Relaxed structures from a DFT study of a Si dangling bond (backed by two Si and one O) near the interface of HfO2/SiO2 on Si(001)

They can include metastable forms and reference structures, such as a clean host or a free molecule. Learned potentials proposed many of the starting structures, and made any amorphous part.

A reaction's end (H6Hf33O131Si122), relaxed in r2SCAN:
292
Lattice="10.8885 0 0 0 10.8885 0 1.0762 -0.3654 37.9438" pbc="T T T"
O 2.854 2.744 0.124
O 8.316 8.127 0.174
Si 9.463 9.28 0.241
Si 4.036 3.867 0.267
Si 1.594 1.746 0.402
Si 2.006 7.059 0.358
Si 4.103 9.399 0.393
Si 7.514 1.81 0.55
Si 7.202 6.983 0.475
Si 9.185 3.592 0.582
Si 0.244 8.161 1.52
Si 2.829 0.064 1.592
Si 5.677 2.794 1.632
Si 8.489 0.034 1.694
Si 3.033 5.477 1.701
Si 5.634 8.21 1.72
Si 0.103 2.78 1.834
Si 8.311 5.398 1.774
Si 4.272 1.392 2.953
Si 1.563 4.174 3.05
Si 9.785 6.81 2.974
Si 1.53 9.545 2.977
Si 7.035 9.588 3.023
Si 6.928 4.119 3.137
Si 4.345 6.82 3.108
Si 9.785 1.31 3.175
Si 8.404 8.182 4.345
Si 5.63 0.043 4.361
Si 8.35 2.723 4.42
Si 2.93 2.753 4.354
Si 0.215 5.507 4.417
Si 2.913 8.205 4.365
Si 0.258 -0.036 4.473
Si 5.647 5.483 4.513
Si 4.285 9.56 5.741
Si 1.608 1.389 5.768
Si 6.979 1.38 5.76
Si 4.251 4.096 5.78
Si 9.733 4.111 5.753
Si 1.566 6.861 5.76
Si 7.058 6.855 5.783
Si 9.734 9.514 5.774
Si 2.952 0.035 7.14
Si 8.359 0.013 7.091
Si 0.214 2.748 7.108
Si 5.635 2.745 7.119
Si 2.907 5.488 7.111
Si 8.392 5.47 7.142
Si 0.204 8.175 7.143
Si 5.661 8.21 7.116
Si 9.714 1.38 8.448
Si 4.313 1.395 8.509
Si 1.561 4.132 8.473
Si 6.997 4.103 8.474
Si 4.289 6.827 8.467
Si 9.74 6.828 8.52
Si 1.57 9.544 8.477
Si 7.023 9.568 8.486
Si 11.054 -0.001 9.799
Si 8.345 2.725 9.825
Si 2.953 2.802 9.822
Si 5.641 5.465 9.834
Si 2.951 8.197 9.839
Si 5.69 0.041 9.86
Si 11.095 5.461 9.864
Si 8.363 8.203 9.862
Si 1.559 1.39 11.051
Si 9.682 4.097 11.172
Si 1.578 6.841 11.198
Si 6.972 6.84 11.195
Si 4.352 9.547 11.194
Si 9.703 9.573 11.246
Si 7.025 1.387 11.269
Si 4.315 4.129 11.255
Si 2.958 0.098 12.393
Si 11.056 2.66 12.41
Si 8.322 5.479 12.53
Si 11.103 8.205 12.549
Si 5.677 2.754 12.645
Si 2.953 5.529 12.586
Si 5.678 8.193 12.636
Si 8.331 0.002 12.685
Si 1.53 4.036 13.683
Si 1.659 9.621 13.744
Si 4.282 1.326 13.914
Si 9.785 1.361 13.935
Si 9.702 6.845 13.865
Si 7.017 4.155 14.011
Si 4.228 6.924 14.046
Si 7.014 9.52 14.142
Si 10.941 5.244 14.984
Si 2.627 2.526 15.051
Si 0.556 0.202 15.165
Si 8.744 3.035 15.185
Si 3.272 8.787 15.219
Si 5.093 10.414 15.227
Si 5.838 5.784 15.302
Si 8.253 7.876 15.436
O 1.573 1.405 15.609
O 9.859 4.172 15.664
O 6.996 6.869 15.676
O 0.946 6.168 16.007
O 3.059 3.34 16.397
O 8.167 2.272 16.51
H 5.361 -0.033 16.627
O 11.207 10.274 16.573
O 5.174 5.385 16.74
H 1.442 5.743 16.712
O 2.519 8.702 16.704
O 8.949 8.044 16.929
H 7.963 5.619 17.517
Si 1.296 9.389 17.542
Si 2.599 3.36 17.948
Si 7.866 2.72 18.034
O 6.435 3.486 18.012
O 1.085 3.985 18.055
H 7.563 5.92 18.055
O 10.159 5.933 18.091
Si 5.305 4.63 18.154
Si 9.826 7.511 18.201
O 11.234 8.297 18.255
O 9.231 3.492 18.509
O 2.687 1.887 18.567
O 3.802 4.217 18.633
Si 10.53 4.479 18.69
O 1.975 10.271 18.716
O 7.535 1.45 18.949
O 5.872 5.566 19.349
Si 2.075 0.766 19.543
O 9.011 7.758 19.621
O 0.574 1.296 19.906
O 6.684 10.058 19.988
Si 7.559 0.526 20.261
O 10.774 4.652 20.266
O 9.15 0.227 20.485
Si 6.374 5.165 20.84
O 2.944 0.596 20.888
Si 10.409 1.023 21.078
O 7.828 4.511 21.071
Si 9.2 7.982 21.221
Hf 6.005 8.788 21.314
O 5.287 4.123 21.479
O 6.386 6.642 21.534
O 7.08 1.211 21.637
O 10.368 8.938 21.61
O 3.267 5.745 21.679
O 10.031 2.396 21.931
Hf 9.711 4.446 21.851
O 4.154 8.221 21.887
O 9.316 6.562 22.062
O 7.861 8.557 22.056
O 2.835 3.139 22.192
Si 3.886 4.35 22.219
O 1.557 7.683 22.159
O 11.085 0.273 22.348
Si 3.022 7.175 22.379
O 5.411 10.263 22.577
Hf 3.138 1.029 22.808
Hf 0.702 9.22 23.135
O 11.288 4.809 23.162
Hf 7.59 6.635 23.343
O 2.596 9.942 23.295
Hf 6.58 0.85 23.529
O 4.9 1.949 23.582
O 1.589 1.807 23.767
O 6.474 5.005 23.829
O 3.839 4.588 23.875
Hf 10.437 1.529 23.975
O 8.408 1.977 24.014
O 8.86 4.862 23.958
O 3.355 7.199 24.054
O 5.888 7.613 24.053
Hf 4.448 9.188 24.13
Hf 1.84 3.824 24.192
Hf 10.433 6.025 24.749
O 11.469 7.817 24.67
O 10.631 10.586 24.739
O 8.74 7.45 24.794
O 6.221 10.151 24.893
Hf 7.503 3.601 25.023
Hf 5.045 5.92 24.994
O 3.713 0.337 25.06
O 10.991 3.07 25.272
O 6.578 1.671 25.546
O 1.382 5.474 25.484
Hf 4.54 2.198 25.723
O 2.715 3.005 25.917
O 5.59 4.009 25.941
Hf 2.163 7.313 26.018
O 3.719 8.772 26.032
O 6.703 6.269 26.331
O 3.765 6.021 26.517
O 8.599 9.764 26.526
O 9.786 5.987 26.619
Hf 6.818 -0.246 26.758
Hf 8.298 7.584 26.79
Hf 10.519 10.41 26.796
O 1.449 0.768 26.851
O 7.996 3.754 26.913
O 1.283 9.115 26.871
Hf 3.018 10.472 26.905
O 9.918 1.443 27.036
Hf 0.937 2.708 27.169
O 4.688 0.891 27.354
O 6.489 8.817 27.558
Hf 6.509 4.913 27.901
O 9.976 7.944 28.019
O 1.95 6.902 28.077
O 7.261 1.13 28.193
O 10.386 3.907 28.209
O 2.235 3.791 28.328
Hf 8.874 2.488 28.381
O 4.901 3.67 28.463
Hf 3.381 5.466 28.501
O 8.022 6.172 28.556
Hf 9.953 5.849 28.756
O 5.225 6.388 28.854
O 2.771 9.719 28.867
O 10.617 10.329 28.878
Hf 0.836 8.508 28.979
Hf 5.593 1.876 29.207
O 0.922 1.862 29.348
O 7.297 3.466 29.406
Hf 5.76 8.33 29.389
O 5.405 10.488 29.664
O 3.722 1.507 29.898
O 11.068 6.934 30.114
Hf 2.351 2.968 30.206
O 9.276 1.878 30.276
O 2.903 5.111 30.386
O 7.377 8.209 30.365
Hf 3.599 10.363 30.523
Hf 10.895 0.486 30.587
O 9.533 4.666 30.739
O 4.398 8.472 30.889
O 0.923 9.36 30.886
O 5.846 2.5 31.238
Hf 7.924 3.243 31.396
O 1.938 0.858 31.605
O 1.048 3.687 31.656
Si 7.706 8.403 31.935
Si 10.57 4.505 31.958
O 3.495 3.377 32.073
O 7.064 4.927 32.069
Hf 11.16 7.866 32.137
O 9.167 7.84 32.196
O 9.875 0.088 32.277
O 2.389 7.211 32.257
O 7.456 9.949 32.313
Si 4.826 2.595 32.512
Hf 2.509 5.183 32.462
O 7.802 1.704 32.627
O 11.229 5.814 32.623
O 6.494 7.588 32.75
O 3.202 9.836 32.699
Si 8.402 0.244 32.921
O 4.254 1.112 32.883
O 4.717 5.942 32.943
Si 2.739 0.474 32.994
Hf 4.05 7.952 32.956
O 9.747 3.594 33.06
Si 6.367 5.935 33.087
O 5.437 3.314 33.842
O 11.19 8.724 33.922
O 1.915 0.778 34.313
O 2.428 5.201 34.423
O 8.254 0.066 34.545
O 7.179 5.835 34.499
Si 9.971 3.441 34.721
O 3.406 7.62 34.812
O 11.497 2.886 35.058
O 8.774 2.515 35.25
O 9.248 7.47 35.229
O 3.477 2.543 35.319
O 9.629 4.917 35.274
Si 1.945 1.961 35.434
Si 5.104 2.8 35.37
Si 2.431 6.458 35.438
Si 10.745 8.144 35.353
O 6.187 1.57 35.519
Si 8.477 6.064 35.463
Si 7.8 1.244 35.554
O 11.812 6.987 35.725
O 5.433 3.814 36.605
O 10.797 9.234 36.587
O 1.853 1.276 36.9
O 2.86 5.893 36.902
O 7.855 6.002 36.962
O 8.15 0.786 37.053
H 5.826 9.605 37.125
H 10.749 3.648 37.197
O 4.097 7.898 37.862

A reaction's end (H6Hf33O131Si122), relaxed in r2SCAN:
292
Lattice="10.8885 0 0 0 10.8885 0 1.0762 -0.3654 37.9438" pbc="T T T"
O 2.85 2.734 0.129
O 8.312 8.117 0.179
Si 9.458 9.271 0.237
Si 4.031 3.858 0.264
Si 1.587 1.736 0.399
Si 2.001 7.051 0.352
Si 4.1 9.391 0.395
Si 7.509 1.801 0.544
Si 7.196 6.973 0.472
Si 9.18 3.583 0.581
Si 0.239 8.151 1.518
Si 2.823 0.055 1.592
Si 5.673 2.784 1.631
Si 8.484 0.024 1.691
Si 3.027 5.468 1.698
Si 5.63 8.2 1.72
Si 0.098 2.77 1.834
Si 8.305 5.388 1.774
Si 4.269 1.382 2.954
Si 1.559 4.164 3.049
Si 9.781 6.799 2.975
Si 1.526 9.534 2.977
Si 7.032 9.578 3.023
Si 6.924 4.107 3.138
Si 4.339 6.809 3.107
Si 9.78 1.299 3.173
Si 8.401 8.172 4.347
Si 5.627 0.032 4.363
Si 2.926 2.744 4.355
Si 8.346 2.71 4.421
Si 0.211 5.495 4.419
Si 2.909 8.194 4.366
Si 5.642 5.472 4.513
Si 0.254 10.841 4.473
Si 4.282 9.548 5.744
Si 1.603 1.378 5.769
Si 6.977 1.368 5.764
Si 4.247 4.087 5.782
Si 9.73 4.097 5.755
Si 7.054 6.842 5.785
Si 1.564 6.851 5.764
Si 9.731 9.503 5.776
Si 2.948 0.024 7.141
Si 8.358 0.002 7.097
Si 0.211 2.734 7.114
Si 5.633 2.736 7.12
Si 2.906 5.477 7.118
Si 8.389 5.455 7.144
Si 5.658 8.197 7.12
Si 11.089 8.165 7.145
Si 4.311 1.385 8.507
Si 9.713 1.367 8.46
Si 1.557 4.121 8.478
Si 6.995 4.089 8.48
Si 4.29 6.814 8.477
Si 9.739 6.813 8.521
Si 1.566 9.535 8.482
Si 7.023 9.552 8.49
Si 11.053 -0.015 9.815
Si 8.343 2.714 9.836
Si 2.952 2.79 9.823
Si 5.645 5.451 9.847
Si 2.945 8.186 9.842
Si 5.689 0.033 9.855
Si 11.092 5.449 9.872
Si 8.363 8.181 9.865
Si 1.559 1.386 11.061
Si 9.676 4.09 11.185
Si 1.578 6.828 11.205
Si 6.984 6.819 11.214
Si 4.348 9.543 11.185
Si 7.021 1.369 11.276
Si 4.314 4.111 11.261
Si 9.701 9.542 11.254
Si 2.963 0.091 12.394
Si 11.057 2.662 12.42
Si 2.959 5.521 12.591
Si 8.331 5.464 12.573
Si 5.674 8.188 12.619
Si 11.103 8.18 12.571
Si 8.325 -0.03 12.682
Si 5.674 2.739 12.655
Si 1.525 4.047 13.697
Si 1.661 9.616 13.739
Si 4.274 1.319 13.927
Si 9.782 1.329 13.915
Si 9.728 6.818 13.927
Si 7.008 4.126 14.039
Si 4.244 6.926 14.036
Si 6.999 9.489 14.141
Si 2.617 2.526 15.057
Si 10.938 5.188 15.066
Si 0.552 0.194 15.159
Si 8.732 2.966 15.186
Si 3.267 8.779 15.216
Si 5.089 10.401 15.23
Si 5.838 5.784 15.309
Si 8.237 7.856 15.45
O 1.56 1.403 15.604
O 9.846 4.087 15.669
O 7.037 6.795 15.777
H 0.845 5.814 16.145
O 3.047 3.348 16.394
O 8.201 2.178 16.519
H 5.366 -0.066 16.638
O 11.195 10.258 16.559
O 5.087 5.46 16.73
O 2.487 8.664 16.687
O 8.898 8.121 16.941
Si 1.28 9.378 17.537
O 6.488 3.586 17.81
Si 2.576 3.383 17.944
Si 7.872 2.753 17.997
O 10.035 5.942 17.971
O 1.067 4.003 18.077
Si 5.298 4.628 18.09
Si 9.779 7.529 18.186
O 11.216 8.267 18.223
O 2.67 1.898 18.543
O 9.228 3.516 18.478
H 5.637 8.575 18.532
O 3.826 4.196 18.625
Si 10.503 4.532 18.646
O 1.957 10.275 18.696
O 7.432 1.604 19.007
H 5.486 7.099 19.143
O 5.926 5.553 19.286
O 5.286 8.067 19.273
Si 2.066 0.777 19.527
O 8.977 7.765 19.603
O 0.573 1.316 19.892
O 6.665 10.198 19.998
O 10.712 4.782 20.216
Si 7.535 0.64 20.289
O 9.128 0.325 20.431
Si 6.368 5.163 20.832
O 2.935 0.597 20.867
Si 10.397 1.074 21.06
O 7.814 4.511 21.053
Si 9.145 8.011 21.207
Hf 5.927 8.821 21.209
O 5.251 4.132 21.419
O 6.331 6.64 21.509
O 10.315 8.965 21.594
O 7.094 1.303 21.682
O 3.262 5.78 21.66
Hf 9.706 4.494 21.833
O 10.042 2.453 21.91
O 9.268 6.595 22.05
O 4.142 8.256 22.014
O 7.781 8.575 21.991
O 1.535 7.711 22.142
O 2.815 3.155 22.158
Si 3.863 4.367 22.191
O 11.031 0.295 22.331
Si 2.989 7.186 22.402
O 5.305 10.355 22.544
Hf 3.149 1.027 22.793
O 11.281 4.843 23.141
Hf 0.661 9.242 23.123
Hf 7.541 6.662 23.328
O 2.539 9.974 23.302
Hf 6.535 0.865 23.529
O 4.876 2.002 23.591
O 1.581 1.817 23.741
O 3.818 4.603 23.846
O 6.452 5.015 23.808
O 8.841 4.877 23.933
Hf 10.421 1.546 23.963
O 8.401 1.993 24.022
O 3.305 7.183 24.072
O 5.858 7.608 24.077
Hf 4.432 9.194 24.092
Hf 1.824 3.83 24.171
Hf 10.407 6.037 24.737
O 11.439 7.829 24.654
O 10.611 10.6 24.726
O 8.708 7.46 24.781
O 6.22 10.138 24.857
O 3.714 0.35 25.047
Hf 7.49 3.612 25.004
Hf 5.018 5.918 24.99
O 10.978 3.086 25.253
O 6.556 1.668 25.54
O 1.353 5.482 25.476
Hf 4.52 2.21 25.725
O 2.694 3.022 25.901
O 5.573 4.014 25.924
Hf 2.138 7.32 26.003
O 3.691 8.781 26.007
O 6.685 6.265 26.327
O 3.741 6.023 26.514
O 8.583 9.768 26.518
O 9.755 5.992 26.606
Hf 6.797 -0.245 26.732
O 1.436 0.777 26.834
Hf 8.274 7.586 26.779
Hf 10.502 10.42 26.781
O 7.976 3.752 26.9
O 1.257 9.119 26.861
Hf 3.003 10.473 26.885
O 9.908 1.454 27.021
Hf 0.92 2.718 27.152
O 4.671 0.884 27.349
O 6.466 8.819 27.544
Hf 6.49 4.91 27.891
O 9.953 7.94 28.014
O 1.93 6.907 28.072
O 7.247 1.123 28.178
O 10.367 3.911 28.198
O 2.218 3.793 28.32
Hf 8.855 2.488 28.366
O 4.885 3.657 28.443
Hf 3.358 5.473 28.491
O 8.001 6.168 28.553
Hf 9.932 5.852 28.746
O 5.206 6.385 28.848
O 2.755 9.72 28.85
O 10.599 10.333 28.866
Hf 11.704 8.51 28.966
Hf 5.578 1.866 29.195
O 0.906 1.864 29.341
O 7.279 3.461 29.397
Hf 5.744 8.33 29.377
O 5.387 10.486 29.66
O 3.707 1.504 29.893
O 11.048 6.936 30.108
Hf 2.338 2.967 30.197
O 9.258 1.876 30.265
O 2.889 5.109 30.381
O 7.36 8.212 30.357
Hf 3.577 10.36 30.509
Hf 10.879 0.489 30.575
O 9.517 4.661 30.736
O 4.38 8.468 30.878
O 0.911 9.361 30.874
O 5.832 2.495 31.231
Hf 7.908 3.24 31.384
O 1.923 0.858 31.6
O 1.036 3.686 31.65
Si 7.692 8.405 31.926
Si 10.557 4.502 31.953
O 3.483 3.376 32.068
O 7.053 4.923 32.067
Hf 11.146 7.866 32.123
O 9.153 7.843 32.189
O 9.863 0.088 32.268
O 2.375 7.209 32.25
O 7.442 9.951 32.307
Si 4.813 2.593 32.505
Hf 2.494 5.181 32.453
O 7.792 1.706 32.624
O 11.215 5.814 32.616
O 6.483 7.587 32.743
O 3.188 9.834 32.691
Si 8.391 0.244 32.913
O 4.24 1.113 32.884
O 4.706 5.941 32.937
Hf 4.037 7.951 32.943
Si 2.726 0.472 32.986
O 9.742 3.591 33.059
Si 6.356 5.935 33.081
O 5.425 3.31 33.837
O 11.179 8.717 33.916
O 1.905 0.775 34.309
O 2.417 5.197 34.417
O 8.246 0.064 34.538
O 7.168 5.835 34.495
Si 9.963 3.438 34.718
O 3.397 7.619 34.806
O 11.488 2.882 35.062
O 9.239 7.466 35.231
O 3.468 2.537 35.323
O 8.768 2.511 35.252
O 9.619 4.912 35.274
Si 10.737 8.138 35.346
Si 1.937 1.955 35.431
Si 5.096 2.794 35.363
Si 2.424 6.455 35.429
Si 7.794 1.24 35.547
O 6.18 1.566 35.517
Si 8.466 6.059 35.458
O 11.805 6.983 35.725
O 5.425 3.806 36.604
O 10.789 9.226 36.586
O 1.846 1.269 36.899
O 2.855 5.889 36.895
O 8.142 0.779 37.049
O 7.846 5.996 36.961
H 5.826 9.598 37.129
H 10.748 3.644 37.2
O 4.094 7.89 37.864

A reaction's end (H6Hf33O131Si122), relaxed in r2SCAN:
292
Lattice="10.8885 0 0 0 10.8885 0 1.0762 -0.3654 37.9438" pbc="T T T"
O 2.858 2.738 0.121
O 8.321 8.12 0.173
Si 9.466 9.275 0.241
Si 4.038 3.862 0.265
Si 1.597 1.74 0.401
Si 2.009 7.054 0.358
Si 4.107 9.393 0.392
Si 7.517 1.805 0.549
Si 7.205 6.977 0.476
Si 9.189 3.586 0.581
Si 0.247 8.157 1.52
Si 2.834 0.059 1.59
Si 5.681 2.79 1.631
Si 8.493 0.028 1.693
Si 3.038 5.471 1.7
Si 5.639 8.205 1.719
Si 0.108 2.775 1.834
Si 8.316 5.393 1.774
Si 4.277 1.387 2.953
Si 1.568 4.168 3.049
Si 9.79 6.805 2.974
Si 1.535 9.541 2.975
Si 7.04 9.583 3.023
Si 6.933 4.113 3.136
Si 4.351 6.814 3.106
Si 9.791 1.304 3.173
Si 8.41 8.177 4.347
Si 5.636 0.038 4.359
Si 2.936 2.749 4.355
Si 8.355 2.717 4.417
Si 0.221 5.503 4.416
Si 2.919 8.2 4.36
Si 0.265 -0.041 4.472
Si 5.654 5.478 4.513
Si 9.74 4.104 5.749
Si 4.29 9.554 5.738
Si 1.613 1.384 5.769
Si 6.987 1.375 5.758
Si 4.257 4.093 5.781
Si 7.065 6.848 5.785
Si 1.575 6.858 5.757
Si 9.742 9.509 5.774
Si 2.959 0.028 7.138
Si 8.368 0.009 7.09
Si 0.219 2.745 7.108
Si 5.644 2.742 7.116
Si 2.915 5.487 7.111
Si 8.403 5.461 7.141
Si 0.215 8.17 7.141
Si 5.665 8.204 7.114
Si 9.721 1.378 8.45
Si 4.322 1.391 8.502
Si 1.566 4.134 8.47
Si 7.007 4.095 8.476
Si 4.295 6.826 8.471
Si 9.757 6.818 8.516
Si 1.579 9.538 8.48
Si 7.031 9.56 8.479
Si 5.701 0.037 9.85
Si 11.064 -0.003 9.797
Si 8.352 2.718 9.834
Si 2.96 2.801 9.807
Si 5.653 5.462 9.832
Si 2.957 8.193 9.85
Si 8.375 8.188 9.846
Si 11.108 5.458 9.876
Si 1.569 1.397 11.042
Si 4.322 4.121 11.242
Si 9.69 4.093 11.18
Si 1.592 6.835 11.22
Si 6.997 6.829 11.191
Si 4.366 9.552 11.189
Si 9.705 9.563 11.227
Si 7.029 1.371 11.274
Si 2.98 0.121 12.379
Si 11.069 2.659 12.414
Si 8.328 5.466 12.548
Si 5.672 2.747 12.634
Si 2.992 5.519 12.602
Si 5.716 8.202 12.613
Si 11.095 8.216 12.554
Si 8.338 -0.029 12.678
Si 1.531 4.04 13.697
Si 1.688 9.649 13.721
Si 4.282 1.342 13.925
Si 9.795 1.326 13.914
Si 9.704 6.833 13.894
Si 7.008 4.125 14.012
Si 4.303 6.948 14.029
H 1.607 7.106 14.111
Si 7.023 9.498 14.155
H 1.675 6.869 14.815
Si 10.888 5.175 15.026
Si 2.609 2.523 15.071
Si 0.562 0.183 15.162
Si 8.708 2.951 15.171
Si 3.321 8.824 15.203
Si 5.125 10.445 15.237
Si 5.859 5.768 15.31
Si 8.246 7.841 15.467
O 1.562 1.393 15.63
O 9.815 4.082 15.655
O 7.065 6.762 15.786
O 0.826 5.942 16.219
O 3.019 3.344 16.42
O 8.171 2.174 16.508
H 5.417 0.011 16.628
O 11.194 10.224 16.551
O 5.116 5.381 16.714
O 2.514 8.68 16.663
H 1.201 5.384 16.911
O 8.931 8.066 16.952
Si 1.284 9.337 17.52
O 6.497 3.544 17.909
Si 7.865 2.684 18.012
Si 2.599 3.36 17.981
O 1.083 4.017 18.116
Si 5.326 4.637 18.124
O 9.945 5.88 18.138
Si 9.786 7.492 18.216
O 11.238 8.212 18.221
O 9.247 3.401 18.522
O 2.658 1.877 18.577
O 3.844 4.181 18.646
Si 10.477 4.461 18.72
O 1.942 10.242 18.696
O 7.441 1.467 18.961
O 5.941 5.571 19.297
Si 2.047 0.735 19.533
O 8.996 7.8 19.635
O 11.44 1.27 19.901
O 6.653 10.058 19.994
Si 7.522 0.53 20.263
O 10.747 4.661 20.284
O 9.117 0.243 20.46
Si 6.379 5.179 20.811
O 2.918 0.565 20.878
Si 10.381 1.02 21.073
O 7.821 4.511 21.076
Si 9.18 7.995 21.235
Hf 5.985 8.788 21.323
O 5.273 4.149 21.441
O 6.378 6.651 21.516
O 7.061 1.207 21.648
O 10.349 8.947 21.625
O 3.239 5.748 21.671
O 10.014 2.397 21.925
Hf 9.69 4.443 21.869
O 4.134 8.22 21.887
O 9.297 6.568 22.065
O 7.841 8.568 22.073
O 2.841 3.132 22.172
Si 3.878 4.355 22.198
O 1.536 7.686 22.165
O 11.05 0.272 22.348
Si 3.001 7.175 22.379
O 5.378 10.271 22.582
Hf 3.136 1.024 22.791
Hf 0.686 9.225 23.144
O 11.28 4.809 23.165
Hf 7.574 6.637 23.342
O 2.579 9.946 23.297
Hf 6.568 0.843 23.538
O 4.891 1.949 23.586
O 1.584 1.805 23.747
O 6.462 5.003 23.823
O 3.831 4.59 23.856
Hf 10.428 1.528 23.972
O 8.399 1.975 24.016
O 8.85 4.86 23.962
O 5.87 7.611 24.045
O 3.338 7.197 24.054
Hf 4.429 9.188 24.135
Hf 1.836 3.82 24.183
O 11.456 7.816 24.677
O 10.627 10.588 24.743
Hf 10.425 6.024 24.751
O 8.727 7.446 24.795
O 6.213 10.141 24.895
Hf 7.49 3.598 25.021
Hf 5.031 5.915 24.987
O 3.708 0.328 25.064
O 10.989 3.065 25.267
O 6.569 1.664 25.55
O 1.373 5.469 25.483
Hf 4.53 2.19 25.724
O 2.707 3.003 25.909
O 5.577 4.003 25.933
Hf 2.152 7.308 26.02
O 3.709 8.765 26.038
O 6.693 6.264 26.326
O 3.755 6.014 26.515
O 8.592 9.762 26.528
O 9.777 5.984 26.62
Hf 6.809 -0.252 26.76
Hf 8.289 7.58 26.79
Hf 10.511 10.409 26.799
O 1.445 0.767 26.853
O 7.986 3.75 26.911
O 1.274 9.112 26.876
Hf 3.01 10.466 26.911
O 9.913 1.443 27.036
Hf 0.93 2.706 27.166
O 4.681 0.884 27.357
O 6.484 8.809 27.558
Hf 6.501 4.91 27.897
O 9.965 7.939 28.023
O 1.942 6.897 28.079
O 7.256 1.125 28.194
O 10.379 3.905 28.207
O 2.23 3.784 28.326
Hf 8.867 2.486 28.381
O 4.895 3.663 28.458
Hf 3.373 5.461 28.5
O 8.012 6.168 28.554
Hf 9.944 5.845 28.758
O 5.217 6.382 28.853
O 2.763 9.714 28.872
O 10.609 10.326 28.88
Hf 0.827 8.504 28.981
Hf 5.587 1.872 29.206
O 0.914 1.859 29.349
O 7.29 3.463 29.405
Hf 5.755 8.323 29.391
O 5.4 10.48 29.662
O 3.718 1.501 29.898
O 11.061 6.928 30.115
Hf 2.345 2.962 30.206
O 9.268 1.874 30.276
O 2.897 5.104 30.385
O 7.372 8.201 30.368
Hf 3.597 10.358 30.524
Hf 10.889 0.482 30.589
O 9.527 4.661 30.738
O 4.394 8.465 30.889
O 0.912 9.354 30.887
O 5.84 2.495 31.236
Hf 7.917 3.238 31.396
O 1.933 0.852 31.605
O 1.042 3.681 31.655
Si 7.701 8.397 31.938
Si 10.565 4.499 31.958
O 3.49 3.371 32.074
O 7.06 4.922 32.07
Hf 11.154 7.86 32.139
O 9.162 7.834 32.199
O 9.869 0.086 32.278
O 2.384 7.204 32.256
O 7.451 9.944 32.313
Si 4.821 2.589 32.511
Hf 2.503 5.177 32.463
O 7.795 1.699 32.627
O 11.224 5.807 32.624
O 3.196 9.829 32.698
O 6.489 7.582 32.752
Si 8.396 0.239 32.922
O 4.25 1.105 32.88
O 4.712 5.936 32.944
Si 2.734 0.467 32.993
Hf 4.045 7.945 32.956
O 9.742 3.587 33.059
Si 6.363 5.93 33.089
O 5.434 3.306 33.841
O 11.187 8.718 33.923
O 1.913 0.772 34.313
O 2.424 5.195 34.423
O 8.248 0.061 34.545
O 7.175 5.829 34.501
Si 9.967 3.435 34.721
O 3.402 7.615 34.813
O 11.494 2.879 35.057
O 8.771 2.509 35.25
O 9.246 7.465 35.23
O 3.474 2.538 35.317
O 9.627 4.911 35.272
Si 1.943 1.955 35.434
Si 5.102 2.794 35.369
Si 2.428 6.452 35.439
Si 10.742 8.138 35.354
O 6.184 1.564 35.521
Si 8.475 6.058 35.463
Si 7.797 1.239 35.555
O 11.809 6.98 35.727
O 5.432 3.81 36.603
O 10.797 9.229 36.587
O 1.853 1.271 36.9
O 2.859 5.888 36.902
O 7.855 5.995 36.964
O 8.149 0.78 37.053
H 5.831 9.598 37.123
H 10.752 3.644 37.197
O 4.102 7.891 37.861
